Relaxed structures: I-42m Cu2CdSnS4(001) on Pm-3m SrTiO3(100)

1 cell of Cu2CdSnS4(001) on 2 of SrTiO3(100), with [100] along [011]; the film is strained by −0.7% and −0.7% in the plane and +1.1% along its normal. The learned potential PET-MAD placed the film on the substrate, for up to three pairs of terminations. DFT then relaxed up to 6 Å on each side of the interface, with the rest of the substrate held and the rest of the film rigid, and the same atoms of each slab alone.

The interface (5 Cd, 10 Cu, 30 O, 20 S, 5 Sn, 10 Sr and 10 Ti atoms), relaxed in r2SCAN+rVV10:
90
Lattice="3.902 3.902 0 -3.902 3.902 0 0 0 60.48" pbc="T T F"
O 1.948 1.948 7.628
O 1.948 5.85 7.628
Sr -3.898 3.904 7.836
Sr 0.004 3.904 7.836
Ti -1.95 1.952 9.528
Ti 1.952 1.952 9.528
O -0.001 1.949 9.574
O -1.952 3.9 9.573
O 1.95 3.9 9.573
O -0.001 5.851 9.574
O 1.95 1.949 11.539
O 1.95 5.851 11.539
Sr -3.9 3.903 11.582
Sr 0.002 3.903 11.582
Ti -1.951 1.951 13.474
O 0 1.951 13.474
Ti 1.951 1.951 13.474
O -1.951 3.902 13.474
O 1.951 3.902 13.474
O 0 5.853 13.474
Sr 0 0 15.425
O -1.951 1.951 15.425
O 1.951 1.951 15.425
Sr 0 3.902 15.425
Ti -1.951 1.951 17.376
O 0 1.951 17.376
Ti 1.951 1.951 17.376
O -1.951 3.902 17.376
O 1.951 3.902 17.376
O 0 5.853 17.376
Sr 0 0 19.327
O -1.951 1.951 19.327
O 1.951 1.951 19.327
Sr 0 3.902 19.327
O 1.877 3.908 21.249
O 0.015 1.866 21.255
Ti 1.914 1.937 21.257
O -1.841 3.909 21.283
Ti 1.917 5.841 21.258
O 0.016 5.952 21.284
O -1.902 1.916 23.218
O 1.941 1.996 23.219
Sr -0.012 3.895 23.284
Sr 3.845 3.9 23.282
O -1.922 3.905 25.023
Ti 1.866 1.894 25.089
O 1.999 3.909 25.139
O 0.044 5.854 25.104
Ti 1.859 5.901 25.087
O 0.049 1.958 25.187
Cu 2.026 3.908 27.075
S -1.927 2.073 27.84
S -1.859 5.746 27.846
Sn 0.06 5.857 29.308
Cd 0.059 1.959 29.382
S 0.056 3.991 30.869
S 0.041 7.727 30.867
Cu -1.904 3.908 32.057
Cu 2 3.907 32.074
S -1.835 1.958 33.269
S 1.936 1.955 33.271
Sn 0.051 1.954 34.805
Cd 0.052 5.856 34.803
S 0.047 0.068 36.337
S 0.054 3.841 36.336
Cu -1.901 3.907 37.548
Cu 2 3.908 37.55
S -1.835 5.86 38.758
S 1.936 5.857 38.759
Cd 0.052 1.954 40.291
Sn 0.051 5.856 40.293
S 0.047 3.97 41.826
S 0.054 7.742 41.825
Cu -1.902 3.908 43.039
Cu 2.001 3.907 43.036
S -1.835 1.958 44.246
S 1.936 1.955 44.248
Sn 0.051 1.954 45.782
Cd 0.052 5.856 45.78
S 0.047 0.068 47.314
S 0.054 3.841 47.313
Cu -1.9 3.902 48.528
Cu 2 3.904 48.532
S -1.839 5.856 49.714
S 1.938 5.855 49.717
Cd 0.052 1.95 51.288
Sn 0.048 5.851 51.257
S -3.692 3.81 52.808
S -0.118 3.992 52.807
Cu 1.997 3.898 52.887

The strained slab of I-42m Cu2CdSnS4(001) alone (5 Cd, 10 Cu, 20 S and 5 Sn atoms), relaxed in r2SCAN+rVV10:
40
Lattice="3.902 3.902 0 -3.902 3.902 0 0 0 38.4" pbc="T T F"
Cu 1.998 3.911 6.583
S -1.991 2.126 6.671
S -1.816 5.696 6.67
Cd 0.048 1.958 8.209
Sn 0.047 5.86 8.234
S 0.046 3.969 9.768
S 0.044 7.75 9.768
Cu -1.905 3.907 10.966
Cu 1.996 3.906 10.97
S -1.843 1.957 12.177
S 1.928 1.954 12.179
Sn 0.043 1.952 13.713
Cd 0.044 5.855 13.711
S 0.04 0.067 15.245
S 0.046 3.839 15.244
Cu -1.908 3.906 16.456
Cu 1.992 3.907 16.458
S -1.842 5.859 17.666
S 1.928 5.856 17.667
Cd 0.044 1.953 19.199
Sn 0.043 5.854 19.201
S 0.039 3.969 20.734
S 0.046 7.741 20.733
Cu -1.91 3.907 21.946
Cu 1.993 3.906 21.944
S -1.843 1.957 23.154
S 1.928 1.954 23.155
Sn 0.043 1.952 24.689
Cd 0.044 5.855 24.688
S 0.04 0.067 26.222
S 0.046 3.839 26.221
Cu -1.908 3.901 27.436
Cu 1.992 3.903 27.44
S -1.847 5.854 28.622
S 1.93 5.854 28.625
Cd 0.044 1.948 30.196
Sn 0.041 5.85 30.165
S -3.7 3.809 31.716
S -0.126 3.99 31.714
Cu 1.989 3.897 31.795

The interface (5 Cd, 10 Cu, 30 O, 20 S, 5 Sn, 10 Sr and 10 Ti atoms), relaxed in r2SCAN+rVV10:
90
Lattice="3.902 3.902 0 -3.902 3.902 0 0 0 60.48" pbc="T T F"
Ti 1.89 1.905 7.65
O 0.046 1.979 7.562
O -1.913 3.936 7.556
O 1.989 3.936 7.556
Ti 1.89 5.807 7.65
O 0.046 5.881 7.562
Sr -0.035 3.886 9.39
Sr 3.867 3.886 9.39
O -1.932 1.957 9.49
O -1.932 5.859 9.49
O 0.022 1.952 11.441
O -1.923 3.902 11.441
O 1.979 3.902 11.441
O 0.022 5.854 11.441
Ti 1.908 1.948 11.458
Ti 1.908 5.85 11.458
Sr 0 0 13.38
O -1.951 1.951 13.38
O 1.951 1.951 13.38
Sr 0 3.902 13.38
Ti -1.951 1.951 15.331
O 0 1.951 15.331
Ti 1.951 1.951 15.331
O -1.951 3.902 15.331
O 1.951 3.902 15.331
O 0 5.853 15.331
Sr 0 0 17.282
O -1.951 1.951 17.282
O 1.951 1.951 17.282
Sr 0 3.902 17.282
Ti -1.951 1.951 19.233
O 0 1.951 19.233
Ti 1.951 1.951 19.233
O -1.951 3.902 19.233
O 1.951 3.902 19.233
O 0 5.853 19.233
Sr -3.894 3.899 21.147
Sr 0.005 3.902 21.145
O 1.943 1.945 21.161
O -1.956 1.964 21.188
Ti -1.924 1.941 23.127
O -0.018 1.91 23.137
O 1.912 3.914 23.109
O 0.008 5.893 23.142
O -1.905 3.894 23.153
Ti -1.932 5.851 23.2
Sr -3.85 3.87 24.937
Sr 0.042 3.919 24.925
O 1.908 1.991 25.037
O 1.905 5.832 25.139
Cu -1.544 1.884 27.015
S 2.822 3.805 27.868
S -1.244 3.933 27.873
Sn -3.117 3.946 29.413
Cd 0.775 3.933 29.388
S 0.815 1.93 30.938
S 0.821 5.944 30.927
Cu -1.137 1.985 32.139
Cu -1.128 5.888 32.133
S -1.072 3.937 33.34
S 2.699 3.934 33.341
Cd -3.087 3.933 34.873
Sn 0.814 3.932 34.875
S 0.81 2.047 36.408
S 0.817 5.819 36.407
Cu -1.139 1.985 37.62
Cu -1.138 5.886 37.618
S -1.203 3.934 38.83
S 2.83 3.937 38.828
Sn -3.088 3.932 40.364
Cd 0.815 3.933 40.361
S 0.817 1.917 41.895
S 0.81 5.949 41.896
Cu -1.138 1.984 43.107
Cu -1.139 5.887 43.109
S -1.072 3.937 44.316
S 2.699 3.934 44.318
Cd -3.087 3.933 45.85
Sn 0.814 3.932 45.852
S 0.81 2.047 47.385
S 0.817 5.819 47.383
Cu -1.139 1.981 48.603
Cu -1.137 5.881 48.598
S -1.201 3.932 49.788
S 2.826 3.932 49.785
Sn -3.091 3.928 51.328
Cd 0.815 3.928 51.359
S 0.973 1.887 52.878
S 0.645 5.97 52.877
Cu -1.142 1.975 52.957

The slab of Pm-3m SrTiO3(100) alone (30 O, 10 Sr and 10 Ti atoms), relaxed in r2SCAN+rVV10:
50
Lattice="3.902 3.902 0 -3.902 3.902 0 0 0 30.72" pbc="T T F"
O 0.046 1.979 6.605
O -1.913 3.936 6.599
O 1.989 3.936 6.599
O 0.046 5.881 6.605
Ti 1.89 1.905 6.692
Ti 1.89 5.807 6.692
Sr -0.035 3.886 8.433
Sr 3.867 3.886 8.433
O -1.932 1.957 8.533
O -1.932 5.859 8.533
Ti 1.908 1.948 10.501
O 0.022 1.952 10.483
O -1.923 3.902 10.484
O 1.979 3.902 10.484
Ti 1.908 5.85 10.501
O 0.022 5.854 10.483
Sr 0 0 12.423
O -1.951 1.951 12.423
O 1.951 1.951 12.423
Sr 0 3.902 12.423
Ti -1.951 1.951 14.374
O 0 1.951 14.374
Ti 1.951 1.951 14.374
O -1.951 3.902 14.374
O 1.951 3.902 14.374
O 0 5.853 14.374
Sr 0 0 16.325
O -1.951 1.951 16.325
O 1.951 1.951 16.325
Sr 0 3.902 16.325
Ti -1.951 1.951 18.276
O 0 1.951 18.276
Ti 1.951 1.951 18.276
O -1.951 3.902 18.276
O 1.951 3.902 18.276
O 0 5.853 18.276
Sr 0 0 20.172
O -1.95 1.951 20.218
O 1.952 1.951 20.218
Sr 0 3.902 20.172
O 0.001 1.951 22.177
Ti 1.949 1.952 22.222
O -1.951 3.902 22.177
O 1.952 3.902 22.177
O 0.001 5.853 22.177
Ti 1.949 5.854 22.222
Sr -0.002 3.903 23.915
Sr 3.9 3.903 23.915
O -1.949 1.951 24.128
O -1.949 5.853 24.128
